Relaxed point defects in Ta5Au3Cu (I4mm)

Each is one defect in a periodic cell, named by the atoms that it adds and removes. Nearby atoms may have rearranged, and its site needn't be the most stable one. Unless it was free, the lattice is the bulk crystal's, which may come from another functional.

One Cu vacancy (Au27Cu8Ta45), relaxed in r2SCAN:
80
Lattice="10.0798 0 0 -5.0399 -5.0399 13.5597 0 -20.1596 27.1195" pbc="T T T"
Cu 5.04 -1.706 4.442
Cu 1.7 -1.7 4.458
Cu 8.38 -1.7 4.458
Ta 0 -3.364 5.825
Ta 3.446 -3.446 5.792
Ta 6.634 -3.446 5.792
Ta 1.674 -5.04 7.367
Ta 8.406 -5.04 7.367
Ta 5.04 -5.04 7.469
Au 0 -3.351 8.873
Au 3.347 -3.347 8.889
Au 6.733 -3.347 8.889
Au -1.675 -5.04 10.441
Au 1.675 -5.04 10.441
Au 5.04 -5.04 10.453
Ta 0 -6.72 11.958
Ta 3.357 -6.723 11.962
Ta 6.723 -6.723 11.962
Ta 1.68 -8.399 13.52
Ta 5.04 -8.4 13.523
Ta 8.399 -8.399 13.52
Ta -1.679 -5.04 13.523
Ta 1.679 -5.04 13.523
Ta 5.04 -5.04 13.526
Ta 0 -10.08 15.051
Ta 3.355 -10.08 15.091
Ta 6.724 -10.08 15.091
Ta -3.356 -6.724 15.082
Ta 0 -6.724 15.091
Ta 3.356 -6.724 15.082
Au 5.04 -11.764 16.638
Au 1.656 -11.736 16.636
Au 8.424 -11.736 16.636
Au -1.656 -8.424 16.636
Au 1.656 -8.424 16.636
Au 5.04 -8.395 16.638
Cu 3.334 -10.08 18.002
Cu 6.745 -10.08 18.002
Ta 5.04 -11.756 19.385
Ta -1.594 -11.674 19.352
Ta 1.594 -11.674 19.352
Ta 0 -13.445 20.927
Ta 3.336 -13.416 20.891
Ta 6.743 -13.416 20.891
Au 1.689 -15.12 22.432
Au 5.04 -15.12 22.382
Au 8.39 -15.12 22.432
Au -1.693 -11.773 22.449
Au 1.693 -11.773 22.449
Au 5.04 -11.769 22.432
Au 0 -16.795 24
Au 3.372 -16.787 24
Au 6.708 -16.787 24
Au -3.372 -13.452 24
Au 3.372 -13.452 24
Au 0 -13.445 24
Ta 1.683 -18.477 25.521
Ta 5.04 -18.479 25.518
Ta 8.397 -18.477 25.521
Ta -1.68 -15.12 25.518
Ta 1.68 -15.12 25.518
Ta 5.04 -15.12 25.527
Ta 0 -16.799 27.083
Ta 3.36 -16.8 27.08
Ta 6.72 -16.8 27.08
Ta -1.684 -18.475 28.642
Ta 1.684 -18.475 28.642
Ta 5.04 -18.475 28.651
Au 0 -20.16 30.196
Au 3.355 -20.16 30.198
Au 6.725 -20.16 30.198
Cu -1.7 -18.46 31.578
Cu 1.7 -18.46 31.578
Cu 5.04 -18.454 31.562
Ta -3.364 -20.16 32.945
Ta 0 -20.16 32.92
Ta 3.364 -20.16 32.945
Ta -1.703 -21.863 34.451
Ta 1.703 -21.863 34.451
Ta 5.04 -21.834 34.486
